Relaxed surfaces of Cu2Ti3Ta2O13 (C2/c)

Miller indices refer to the conventional cell with roughly a = 33.7 Å, b = 4.7 Å, c = 5.5 Å, beta = 80.0°. A slab's termination, or an adsorbate's site, needn't be the most stable one. Unless it was free, the lattice is the bulk crystal's, which may come from another functional.

A (100) slab (4 Cu, 26 O, 4 Ta and 6 Ti atoms), relaxed in r2SCAN+U with the first 18 atoms held:
40
Lattice="4.6778 0 0 0 5.4629 0 0 0 30.8607" pbc="T T F"
O 2.068 1.254 12.398
O 2.609 3.986 12.398
Ti 3.544 2.345 13.126
Ti 1.134 5.077 13.126
O 4.403 0.852 13.901
O 0.275 3.584 13.901
O 2.581 2.388 14.881
O 2.097 5.119 14.881
Ta 3.438 0.724 15.826
Ta 1.24 3.455 15.826
O 0.112 2.057 16.321
O 4.566 4.789 16.321
O 2.542 1.023 17.47
O 2.136 3.754 17.47
Cu 3.535 2.582 18.302
Cu 1.143 5.314 18.302
O 0.108 1.278 19.146
O 4.57 4.009 19.146
O 2.505 1.72 7.52
O 2.173 4.452 7.52
Ti 3.311 0.312 8.286
Ti 1.367 3.043 8.286
O 0.26 1.324 8.938
O 4.418 4.056 8.938
O 2.598 0.158 9.97
O 2.08 2.89 9.97
Ti 1.105 1.28 10.653
Ti 3.573 4.011 10.653
O 4.414 2.463 11.411
O 0.263 5.194 11.411
Cu 1.109 2.723 19.991
Cu 3.569 5.455 19.991
O 2.54 1.58 20.739
O 2.138 4.311 20.739
O 4.59 0.227 22.19
O 0.088 2.959 22.19
Ta 3.31 1.697 22.436
Ta 1.368 4.428 22.436
O 2.271 0.359 23.386
O 2.407 3.09 23.386

A (511) slab (16 Cu, 104 O, 16 Ta and 24 Ti atoms), relaxed in r2SCAN+U with the first 64 atoms held:
160
Lattice="7.192 0 0 2.4557 18.3818 0 0 0 27.7456" pbc="T T F"
O 5.637 12.489 11.492
O 2.437 14.06 12.078
O 5.043 15.287 12.124
O 4.966 1.121 12.223
Ti 1.921 2.985 12.236
Ti 5.517 2.985 12.236
O 3.738 3.799 12.211
O 6.067 4.849 12.248
Ti 4.212 5.658 12.201
Ti 7.855 5.68 12.151
O 2.52 6.496 12.208
O 4.871 7.549 12.233
Ta 3.05 8.588 12.203
Ta 6.934 15.805 12.169
O 8.618 16.803 12.238
Ti 3.178 0.29 12.32
Ti 6.821 0.311 12.27
O 7.295 2.17 12.26
Ta 6.555 8.546 12.302
O 1.254 9.064 12.347
Ta 3.247 15.763 12.268
O 3.777 17.855 12.263
O 3.86 10.291 12.393
O 7.852 11.863 12.979
Cu 2.417 12.584 13.437
Cu 6.048 12.6 13.4
O 2.529 1.64 13.519
O 1.301 4.318 13.506
O 7.261 7.002 13.532
O 6.209 17.328 13.516
O 7.263 14.663 13.605
O 6.199 9.721 13.746
O 4.248 13.251 13.999
O 3.184 8.309 14.14
O 6.689 0.272 14.239
O 5.462 2.951 14.227
O 4.237 5.644 14.23
O 3.186 15.97 14.214
Cu 4.399 10.372 14.346
Cu 8.029 10.388 14.309
O 2.594 11.109 14.767
Ti 4.813 4.3 15.426
O 6.586 12.681 15.353
O 2 13.908 15.399
Ta 3.892 14.426 15.444
O 4.252 0.791 15.534
Ti 2.474 1.606 15.51
Ti 6.07 1.606 15.51
O 0.696 2.42 15.486
O 3.024 3.469 15.522
Ti 1.17 4.279 15.476
O 6.669 5.117 15.483
O 1.829 6.169 15.508
Ta 7.2 7.209 15.478
Ta 7.396 14.384 15.542
O 5.575 15.423 15.512
O 7.927 16.476 15.537
Ti 6.234 17.313 15.545
O 4.38 18.123 15.498
Ta 3.512 7.167 15.576
O 5.404 7.685 15.621
Ti 2.591 17.292 15.595
O 8.01 8.912 15.667
O 4.809 10.483 16.253
O 3.159 16.011 7.37
O 2.086 11.038 7.483
O 6.8 0.333 7.72
O 4.272 5.573 7.707
O 6.504 10.87 7.708
O 5.533 2.931 7.76
O 3.137 8.36 7.752
Cu 7.757 12.171 7.954
Cu 3.136 12.375 8.364
O 8.813 13.539 8.41
O 5.585 7.77 8.585
O 7.871 16.655 8.581
Ta 2.609 17.043 8.638
O 4.461 18.121 8.73
O 4.228 0.817 8.829
O 0.799 2.466 8.833
O 3.03 3.448 8.824
Ti 4.941 4.158 8.835
O 6.781 5.119 8.793
O 1.804 6.16 8.78
Ti 3.697 6.827 8.764
O 7.824 8.766 8.812
Ta 2.348 9.682 8.82
Ti 6.136 1.475 8.886
Ta 5.861 9.659 8.894
O 4.218 10.563 9.039
O 5.453 15.375 9.005
Ti 2.573 1.557 9.121
Ti 1.304 4.202 9.072
Ti 7.291 6.889 9.082
Ta 6.128 17.037 9.059
O 3.774 13.212 9.883
Cu 5.519 13.927 10.216
Cu 1.934 13.977 10.204
O 5.504 3.037 10.318
O 4.288 5.743 10.276
O 3.133 8.4 10.287
O 1.898 10.994 10.348
O 3.02 16.055 10.341
O 6.711 0.379 10.35
O 6.278 9.734 10.775
O 7.33 14.62 10.757
O 2.513 1.622 10.946
O 1.302 4.329 10.919
O 7.237 7.025 10.917
O 6.235 17.345 10.925
Cu 7.442 11.632 11.117
Cu 3.82 11.717 11.083
Cu 3.004 11.34 16.628
Cu 6.626 11.255 16.662
O 6.689 0.261 16.826
O 5.478 2.968 16.8
O 4.212 5.627 16.821
O 3.209 15.947 16.828
O 3.116 8.352 16.988
O 4.168 13.238 16.971
O 2.487 1.553 17.428
O 1.279 4.211 17.395
O 7.426 6.917 17.404
O 8.548 11.978 17.397
Cu 1.321 8.995 17.541
Cu 4.928 9.045 17.529
O 7.313 14.572 17.459
O 6.158 17.229 17.47
O 6.672 9.76 17.863
Ti 5.418 3.033 18.625
Ti 6.687 0.388 18.674
Ta 4.318 5.935 18.686
O 4.993 7.597 18.74
O 6.229 12.409 18.707
Ti 3.156 16.083 18.663
Ti 3.05 0.432 18.91
O 4.961 1.142 18.922
O 7.192 2.125 18.913
Ti 1.855 3.116 18.86
O 3.763 3.773 18.917
Ta 4.585 13.313 18.851
Ta 8.099 13.29 18.926
O 2.622 14.206 18.933
O 5.985 4.851 19.015
Ti 6.75 16.145 18.981
O 8.642 16.812 18.965
O 3.665 17.853 18.952
Ta 7.838 5.929 19.107
O 2.575 6.317 19.165
O 4.861 15.202 19.16
O 1.633 9.433 19.336
Cu 7.311 10.597 19.382
Cu 2.689 10.801 19.792
O 2.458 1.659 19.986
O 1.191 4.257 20.025
O 3.943 12.102 20.038
O 7.309 14.612 19.993
O 6.174 17.398 20.039
O 8.36 11.934 20.262
O 7.287 6.961 20.375

A (010) slab (20 Cu, 130 O, 20 Ta and 30 Ti atoms, net moment 1 μB), relaxed in r2SCAN+U with the first 66 atoms held:
200
Lattice="5.4629 0 0 -0.0878 33.8812 0 0 0 26.3791" pbc="T T F"
O 1.792 5.245 11.746
O 4.03 10.193 11.75
O 4.077 23.688 11.75
O 0.852 28.636 11.746
O 0.183 7.729 11.75
O 2.432 12.676 11.778
O 1.067 15.265 11.817
O 1.577 18.616 11.817
O 0.212 21.206 11.778
O 2.461 26.152 11.75
O 4.097 0 11.912
O 3.318 2.824 11.908
O 4.789 31.057 11.908
O 1.366 0 12.128
O 0.587 2.824 12.132
O 2.057 31.057 12.132
O 3.798 15.265 12.223
O 4.308 18.616 12.223
O 4.523 5.245 12.295
O 2.915 7.729 12.29
O 1.298 10.193 12.291
O 5.163 12.676 12.262
O 2.944 21.206 12.262
O 1.345 23.688 12.291
O 5.192 26.152 12.29
O 3.584 28.636 12.295
Ta 3.499 13.621 13.119
Ta 4.607 20.26 13.119
Cu 2.793 0.843 13.163
Ti 3.03 6.019 13.154
Ti 1.344 8.47 13.19
Ti 5.12 10.921 13.225
Cu 5.358 16.097 13.216
Cu 2.749 17.784 13.216
Ti 2.986 22.96 13.225
Ti 1.3 25.411 13.19
Ti 5.077 27.862 13.154
Cu 5.314 33.038 13.163
Ta 4.651 3.319 13.26
Ta 3.455 30.562 13.26
O 2.987 4.265 14.117
O 1.389 6.748 14.088
O 5.236 9.212 14.089
O 3.627 11.696 14.084
O 4.479 22.186 14.084
O 2.871 24.669 14.089
O 1.254 27.133 14.088
O 5.119 29.616 14.117
O 4.352 1.675 14.156
O 2.101 14.116 14.247
O 0.543 19.765 14.247
O 3.754 32.206 14.156
O 1.322 16.941 14.251
O 4.832 14.116 14.471
O 4.053 16.941 14.467
O 3.274 19.765 14.471
O 1.621 1.675 14.562
O 0.256 4.265 14.601
O 4.121 6.748 14.63
O 2.504 9.212 14.629
O 0.896 11.696 14.633
O 1.748 22.186 14.633
O 0.139 24.669 14.629
O 3.986 27.133 14.63
O 2.388 29.616 14.601
O 1.023 32.206 14.562
O 1.348 33.868 7.278
O 0.865 3.15 7.39
O 4.135 5.188 7.41
O 3.967 28.691 7.411
O 1.786 30.75 7.393
O 4.722 12.36 7.478
O 3.385 21.521 7.478
O 2.654 7.641 7.603
O 1.057 10.073 7.633
O 1.587 23.808 7.633
O -0.009 26.241 7.602
Cu 1.953 1.606 7.651
O 4.06 15.173 7.667
O 4.047 18.708 7.667
Cu 0.697 32.296 7.669
O 3.737 2.114 8.108
O 4.389 31.759 8.105
Ta 4.78 3.611 8.23
Ta 3.33 30.271 8.229
Ta 3.664 13.583 8.493
Ta 4.443 20.298 8.492
Ti 3.015 6.118 8.593
Ti 1.42 8.537 8.583
Ti 5.264 10.968 8.625
Ti 2.842 22.913 8.625
Ti 1.223 25.344 8.584
Ti 5.091 27.762 8.594
Cu 5.322 16.173 8.653
Cu 2.785 17.708 8.653
O 1.942 13.97 9.326
O 0.702 19.911 9.326
O 2.873 4.31 9.413
O 1.242 6.665 9.363
O 5.077 9.149 9.374
O 3.03 24.732 9.374
O 1.401 27.216 9.363
O 5.236 29.569 9.412
O 3.508 11.609 9.463
O 4.598 22.272 9.463
O 1.322 16.941 9.579
O 1.367 1.716 9.909
O 0.153 4.228 9.933
O 4.733 14.019 9.941
O 3.374 19.862 9.941
O 2.492 29.655 9.932
O 1.271 32.169 9.914
O 4.078 6.733 9.96
O 2.446 9.166 9.994
O 0.837 11.667 9.987
O 4.053 16.941 9.951
O 1.807 22.214 9.987
O 0.198 24.716 9.994
O 4.028 27.148 9.96
Ta 1.918 3.32 10.716
Ta 0.725 30.561 10.716
Ti 2.471 10.889 10.824
Ti 0.173 22.992 10.824
Ti 0.304 5.936 10.873
Ti 4.156 8.461 10.872
Ta 0.845 13.596 10.916
Cu 2.609 16.098 10.895
Cu 0.035 17.783 10.895
Ta 1.798 20.285 10.915
Ti 3.95 25.42 10.873
Ti 2.34 27.946 10.872
Cu 0.065 0.843 10.965
Cu 2.58 33.036 10.966
Cu 2.622 16.098 15.414
Cu 0.02 17.786 15.413
Cu 0.079 0.843 15.484
Ta 1.842 3.344 15.464
Ti 3.994 8.479 15.507
Ti 2.384 11.004 15.506
Ti 0.26 22.876 15.507
Ti 4.113 25.402 15.507
Ta 0.801 30.537 15.464
Cu 2.565 33.039 15.484
Ti 0.216 6.051 15.555
Ti 2.427 27.83 15.555
Ta 0.769 13.621 15.663
Ta 1.875 20.261 15.663
O 4.097 0 16.428
O 3.418 2.921 16.439
O 1.851 5.274 16.392
O 0.242 7.775 16.385
O 4.072 10.207 16.419
O 2.534 12.713 16.446
O 0.108 21.167 16.447
O 4.035 23.674 16.419
O 2.402 26.106 16.385
O 0.793 28.608 16.392
O 4.689 30.96 16.439
O 1.321 15.225 16.47
O 1.328 18.653 16.465
O 1.366 0 16.8
O 4.642 5.331 16.916
O 3.464 28.55 16.916
O 3.074 7.791 17.005
O 1.445 10.276 17.017
O 5.277 12.631 16.966
O 2.827 21.253 16.967
O 1.199 23.606 17.016
O 5.033 26.09 17.005
O 0.746 2.97 17.053
O 1.898 30.911 17.053
Cu 2.829 0.768 17.726
Cu 5.278 33.113 17.726
Ti 2.886 5.973 17.754
Ti 1.267 8.403 17.796
Ti 5.136 10.822 17.786
Ti 2.972 23.06 17.785
Ti 1.376 25.478 17.796
Ti 5.22 27.909 17.754
Ta 4.487 3.358 17.887
Ta 3.62 30.524 17.887
Ta 3.37 13.329 18.149
Ta 4.733 20.55 18.15
O 4.414 14.827 18.271
O 3.674 19.063 18.274
O 4.091 1.768 18.712
O 1.631 6.868 18.746
Cu 0.734 15.335 18.728
Cu 1.902 18.526 18.71
O 1.013 27.013 18.746
O 4.016 32.114 18.712
O 0.033 9.3 18.776
O 2.609 24.581 18.777
O 3.429 4.581 18.901
O 4.678 29.301 18.901
O 4.016 11.752 18.969
O 1.822 13.79 18.989
O 0.814 20.072 18.986
O 4.095 22.131 18.968
O 1.252 16.953 19.101

A (010) slab (20 Cu, 130 O, 20 Ta and 30 Ti atoms, net moment 1.3 μB), relaxed in r2SCAN+U with the first 66 atoms held:
200
Lattice="5.4629 0 0 -0.0878 33.8812 0 0 0 26.3791" pbc="T T F"
O 1.792 5.245 11.746
O 4.03 10.193 11.75
O 4.077 23.688 11.75
O 0.852 28.636 11.746
O 0.183 7.729 11.75
O 2.432 12.676 11.778
O 1.067 15.265 11.817
O 1.577 18.616 11.817
O 0.212 21.206 11.778
O 2.461 26.152 11.75
O 4.097 0 11.912
O 3.318 2.824 11.908
O 4.789 31.057 11.908
O 1.366 0 12.128
O 0.587 2.824 12.132
O 2.057 31.057 12.132
O 3.798 15.265 12.223
O 4.308 18.616 12.223
O 4.523 5.245 12.295
O 2.915 7.729 12.29
O 1.298 10.193 12.291
O 5.163 12.676 12.262
O 2.944 21.206 12.262
O 1.345 23.688 12.291
O 5.192 26.152 12.29
O 3.584 28.636 12.295
Ta 3.499 13.621 13.119
Ta 4.607 20.26 13.119
Cu 2.793 0.843 13.163
Ti 3.03 6.019 13.154
Ti 1.344 8.47 13.19
Ti 5.12 10.921 13.225
Cu 5.358 16.097 13.216
Cu 2.749 17.784 13.216
Ti 2.986 22.96 13.225
Ti 1.3 25.411 13.19
Ti 5.077 27.862 13.154
Cu 5.314 33.038 13.163
Ta 4.651 3.319 13.26
Ta 3.455 30.562 13.26
O 2.987 4.265 14.117
O 1.389 6.748 14.088
O 5.236 9.212 14.089
O 3.627 11.696 14.084
O 4.479 22.186 14.084
O 2.871 24.669 14.089
O 1.254 27.133 14.088
O 5.119 29.616 14.117
O 4.352 1.675 14.156
O 2.101 14.116 14.247
O 0.543 19.765 14.247
O 3.754 32.206 14.156
O 1.322 16.941 14.251
O 4.832 14.116 14.471
O 4.053 16.941 14.467
O 3.274 19.765 14.471
O 1.621 1.675 14.562
O 0.256 4.265 14.601
O 4.121 6.748 14.63
O 2.504 9.212 14.629
O 0.896 11.696 14.633
O 1.748 22.186 14.633
O 0.139 24.669 14.629
O 3.986 27.133 14.63
O 2.388 29.616 14.601
O 1.023 32.206 14.562
O 1.501 33.793 7.276
O 0.886 3.087 7.439
O 4.144 5.161 7.42
O 3.943 28.707 7.422
O 1.785 30.808 7.393
O 4.724 12.357 7.478
O 3.382 21.524 7.478
O 2.658 7.634 7.599
O 1.059 10.067 7.632
O 1.584 23.815 7.632
O -0.011 26.254 7.6
O 4.062 15.17 7.665
O 4.044 18.712 7.664
Cu 1.975 1.52 7.817
Cu 0.626 32.334 7.763
O 3.781 2.078 8.241
Ta 3.298 30.285 8.24
O 4.355 31.789 8.178
Ta 4.808 3.59 8.257
Ta 3.665 13.58 8.492
Ta 4.441 20.3 8.491
Ti 3.027 6.11 8.586
Ti 1.426 8.531 8.581
Ti 5.268 10.965 8.624
Cu 2.783 17.708 8.65
Ti 2.839 22.917 8.623
Ti 1.219 25.351 8.582
Ti 5.08 27.772 8.594
Cu 5.322 16.17 8.652
O 1.943 13.969 9.326
O 0.7 19.913 9.326
O 2.864 4.319 9.424
O 1.247 6.662 9.362
O 5.08 9.147 9.374
O 3.026 24.737 9.373
O 1.396 27.219 9.367
O 5.247 29.572 9.407
O 3.51 11.607 9.463
O 4.596 22.276 9.463
O 1.321 16.94 9.578
O 1.383 1.706 9.891
O 0.158 4.227 9.946
O 4.733 14.018 9.94
O 4.053 16.94 9.946
O 3.373 19.864 9.94
O 2.487 29.657 9.932
O 1.257 32.175 9.913
O 4.083 6.733 9.957
O 2.448 9.164 9.993
O 0.838 11.665 9.986
O 1.805 22.216 9.985
O 0.195 24.718 9.993
O 4.025 27.151 9.961
Ta 1.923 3.323 10.721
Ta 0.722 30.562 10.722
Ti 2.471 10.89 10.823
Ti 0.174 22.989 10.822
Ti 0.308 5.945 10.874
Ti 4.154 8.462 10.869
Ta 0.846 13.598 10.916
Cu 2.61 16.097 10.894
Cu 0.033 17.782 10.895
Ta 1.798 20.282 10.916
Ti 3.952 25.416 10.871
Ti 2.337 27.938 10.876
Cu 0.06 0.841 10.957
Cu 2.581 33.044 10.963
Cu 2.627 16.099 15.422
Cu 0.019 17.778 15.417
Cu 0.077 0.843 15.485
Ta 1.842 3.343 15.463
Ti 3.996 8.478 15.51
Ti 2.38 10.995 15.505
Ti 0.263 22.884 15.503
Ti 4.11 25.406 15.508
Ta 0.802 30.54 15.463
Cu 2.566 33.04 15.484
Ti 0.216 6.05 15.556
Ti 2.426 27.832 15.557
Ta 0.764 13.618 15.658
Ta 1.877 20.26 15.657
O 4.097 0 16.433
O 3.417 2.923 16.439
O 1.849 5.275 16.393
O 0.24 7.777 16.386
O 4.067 10.208 16.422
O 2.53 12.714 16.433
O 0.113 21.165 16.447
O 4.038 23.671 16.418
O 2.404 26.104 16.386
O 0.794 28.605 16.394
O 4.689 30.958 16.439
O 1.305 15.234 16.488
O 1.343 18.647 16.466
O 1.366 0 16.802
O 4.64 5.333 16.916
O 3.467 28.546 16.917
O 3.071 7.794 17.005
O 1.44 10.278 17.017
O 5.287 12.621 16.955
O 2.816 21.25 16.973
O 1.204 23.602 17.013
O 5.036 26.085 17.006
O 0.745 2.972 17.053
O 1.9 30.908 17.053
Cu 2.828 0.771 17.727
Cu 5.28 33.114 17.73
Ti 2.883 5.976 17.755
Ti 1.262 8.409 17.798
Ti 5.123 10.831 17.793
Ti 2.982 23.05 17.785
Ti 1.381 25.471 17.797
Ti 5.223 27.905 17.756
Ta 4.486 3.36 17.887
Ta 3.621 30.522 17.888
Ta 3.343 13.351 18.122
O 4.37 14.863 18.139
Ta 4.765 20.536 18.139
O 3.708 19.032 18.202
Cu 0.713 15.421 18.562
Cu 1.974 18.487 18.617
O 4.089 1.771 18.714
O 1.628 6.873 18.748
O 1.016 27.007 18.747
O 4.019 32.11 18.715
O 0.03 9.307 18.78
O 2.611 24.568 18.779
O 3.427 4.584 18.901
O 1.801 13.853 18.94
O 4.681 29.297 18.901
O 4.006 11.779 18.959
O 0.815 20.013 18.986
O 4.12 22.115 18.957
O 1.099 17.029 19.103

A (110) slab (12 Cu, 78 O, 12 Ta and 18 Ti atoms, net moment 0.5 μB), relaxed in r2SCAN+U with the first 54 atoms held:
120
Lattice="5.4629 0 0 2.6876 17.1013 0 0 0 29.6993" pbc="T T F"
O 4.352 0.728 11.682
O 2.987 3.298 11.998
Ti 5.12 10.014 12.025
O 1.621 0.672 12.084
O 1.389 5.762 12.309
Ta 3.499 12.703 12.289
O 5.719 3.232 12.477
O 5.236 8.202 12.646
Cu 5.358 15.143 12.723
O 4.121 5.688 12.845
O 3.627 10.664 12.982
Cu 2.749 16.813 12.954
Ta 1.92 2.178 13.197
O 2.504 8.129 13.181
O 6.359 10.589 13.525
O 2.101 13.039 13.474
Ti 5.762 4.838 13.671
O 4.832 13.009 13.695
O 6.785 15.836 13.864
Ti 4.075 7.271 13.971
O 4.053 15.807 14.078
O 3.318 1.534 14.246
Ti 2.389 9.704 14.271
O 1.792 3.954 14.416
O 0.587 1.503 14.468
Ta 6.231 12.364 14.745
O 5.646 6.414 14.761
O 4.523 3.879 14.96
Cu 2.626 14.83 14.988
O 4.03 8.854 15.097
Cu 5.481 16.501 15.218
O 2.915 6.34 15.295
O 2.432 11.31 15.465
O 6.761 8.78 15.633
Ta 4.651 1.839 15.653
Ti 3.03 4.528 15.917
O 5.163 11.244 15.944
O 6.53 13.87 15.858
O 4.352 0.088 16.316
Ti 1.344 6.951 16.288
O 3.798 13.814 16.259
O 2.987 2.659 16.631
O 1.621 0.032 16.718
Ti 5.12 9.374 16.658
O 1.389 5.122 16.943
Ta 3.499 12.064 16.923
O 5.719 2.592 17.111
O 5.236 7.563 17.28
Cu 5.358 14.503 17.357
O 4.121 5.048 17.479
O 3.627 10.024 17.615
Cu 2.749 16.173 17.588
Ta 1.92 1.538 17.831
O 2.504 7.489 17.815
O 1.344 1.371 7.575
O 0.688 4.189 7.779
O 4.367 6.456 8.237
Cu 0.191 0.143 8.443
Ta 1.74 2.822 8.6
O 2.755 8.886 8.551
O 7.087 14.116 8.682
O 6.565 11.23 8.896
Cu 5.603 15.188 8.889
Ti 5.606 5.423 9.092
O 4.685 13.602 9.106
O 6.796 16.56 9.29
O 3.464 2.369 9.394
Ti 3.985 7.858 9.391
O 4.166 16.246 9.528
Ti 2.364 10.249 9.754
O 1.898 4.672 9.85
Ta 6.225 12.863 9.9
O 0.686 2.193 9.991
O 5.803 7.122 10.097
O 4.58 4.546 10.357
O 4.177 9.531 10.45
Cu 2.648 15.269 10.388
Cu 2.817 0.028 10.658
O 2.967 7.011 10.702
O 2.582 12 10.729
Ta 4.57 2.485 10.998
O 6.826 9.425 11.058
O 6.554 14.424 11.234
Ti 2.946 5.179 11.268
O 5.196 11.876 11.337
Ti 1.281 7.575 11.653
O 3.82 14.483 11.721
O 2.016 12.34 18.006
O 6.338 9.916 18.22
Ti 5.709 4.187 18.274
O 6.772 15.24 18.386
O 4.724 12.351 18.496
Ti 4.037 6.625 18.566
O 3.478 1.012 18.754
O 4.073 15.199 18.765
Ti 2.36 9.119 18.872
O 1.886 3.356 19.012
O 5.737 5.821 19.335
O 0.799 1.002 19.372
Ta 6.287 11.852 19.435
O 4.674 3.353 19.562
Cu 2.625 14.352 19.599
O 4.118 8.245 19.729
Cu 5.531 15.777 19.811
O 3.105 5.756 19.971
O 2.467 10.722 20.13
Ta 4.549 1.22 20.256
O 1.474 8.193 20.367
O 6.718 13.316 20.41
Ti 2.939 3.815 20.454
Ti 1.331 6.187 20.797
O 5.387 10.702 20.823
O 6.847 16.655 20.872
Ti 5.186 8.491 21.186
O 3.466 2.304 21.412
O 1.671 4.577 21.565
Ta 3.661 10.92 21.63
O 5.486 6.894 21.917
O 3.96 9.255 22.44
O 3.478 12.295 22.666

A (401) slab (12 Cu, 78 O, 12 Ta and 18 Ti atoms), relaxed in r2SCAN+U with the first 59 atoms held:
120
Lattice="4.6778 0 0 2.3389 18.8375 0 0 0 30.7074" pbc="T T F"
O 2.542 9.16 11.935
O 2.581 12.086 12.03
Ti 1.134 0.69 12.114
Cu 3.535 6.436 12.093
Ta 1.24 3.827 12.391
O 4.79 10.645 12.363
O 2.609 15.017 12.382
O 4.952 13.49 12.677
O 2.609 17.94 12.757
O 4.786 7.765 12.897
O 4.948 16.427 13.037
O 0.275 2.039 13.118
O 2.609 0.512 13.413
O 4.79 4.884 13.432
Ta 5.918 11.702 13.404
Cu 3.535 9.093 13.701
Ti 5.811 14.839 13.681
O 2.581 3.444 13.765
O 2.542 6.369 13.859
Ti 5.847 17.781 14.125
O 2.136 10.354 14.392
Cu 1.143 7.631 14.55
O 2.097 13.28 14.486
Ti 3.544 1.885 14.57
Ta 3.438 5.022 14.847
O 4.566 11.84 14.819
O 2.068 16.212 14.838
O 4.403 14.684 15.133
O 4.408 0.297 15.214
O 4.57 8.959 15.354
O 4.408 17.622 15.494
O 4.403 3.234 15.574
O 2.068 1.706 15.869
O 4.566 6.078 15.888
Ta 3.438 12.896 15.86
Ti 3.544 16.034 16.137
O 2.097 4.638 16.221
Cu 5.821 10.288 16.158
O 2.136 7.564 16.316
Ti 1.169 0.138 16.582
O 2.542 11.549 16.848
O 2.581 14.475 16.943
Ti 1.134 3.079 17.027
Cu 3.535 8.825 17.006
Ta 1.24 6.217 17.303
O 4.79 13.034 17.276
O 2.609 17.406 17.294
O 4.952 15.879 17.59
O 0.27 1.491 17.67
O 4.786 10.154 17.81
O 4.948 18.816 17.95
O 4.952 4.429 18.03
O 2.609 2.901 18.326
O 4.79 7.273 18.345
Ta 5.918 14.091 18.317
Cu 3.535 11.482 18.614
Ti 5.811 17.228 18.594
O 2.581 5.833 18.677
O 2.542 8.759 18.772
O 4.596 8.302 7.461
O 5.446 11.159 7.616
O 5.254 14.087 8.082
Ta 5.69 9.389 8.396
O 5.288 17.003 8.472
O 3.063 1.088 8.759
Cu 3.875 7.228 8.948
Ti 5.72 12.499 8.877
O 2.446 3.924 9.089
O 2.186 8.141 9.247
Ti 5.734 15.431 9.243
O 2.204 10.98 9.568
Ti 5.789 18.352 9.681
Cu 1.266 5.284 9.79
Ta 3.356 2.584 9.921
O 4.596 9.499 9.916
O 2.226 13.829 9.878
O 4.448 12.307 10.204
O 2.245 16.754 10.252
O 4.704 6.55 10.485
O 4.607 0.792 10.648
O 4.462 15.236 10.594
O 4.751 3.593 10.793
Ta 3.387 10.523 10.955
O 4.487 18.153 10.967
Cu 1.189 7.926 11.234
Ti 3.496 13.684 11.243
O 2.22 2.225 11.367
O 2.266 5.142 11.534
Ti 3.454 16.616 11.662
Ti 3.454 1.31 19.05
O 2.195 12.729 19.243
O 2.219 15.685 19.331
Cu 5.84 9.938 19.421
Ti 3.495 4.254 19.458
O 6.825 18.595 19.737
Ta 3.434 7.424 19.783
O 4.717 14.322 19.856
O 4.465 2.682 20.107
O 4.604 17.113 20.057
O 4.714 11.266 20.177
O 2.245 1.152 20.453
O 4.463 5.622 20.498
O 2.239 4.078 20.834
O 4.686 8.457 20.773
Ta 3.344 15.318 20.784
Cu 5.926 12.549 20.917
Ti 3.446 18.393 21.024
O 2.234 6.925 21.126
Ti 1.054 2.477 21.458
O 2.377 13.983 21.55
O 2.37 9.722 21.737
Ti 1.063 5.402 21.829
O 3.045 16.813 21.938
Cu 3.872 10.841 22.124
O 0.604 0.903 22.227
Ta 1.073 8.506 22.349
O 5.052 12.164 22.403
O 0.568 3.819 22.614
O 0.846 6.719 23.107
O 4.632 9.505 23.338
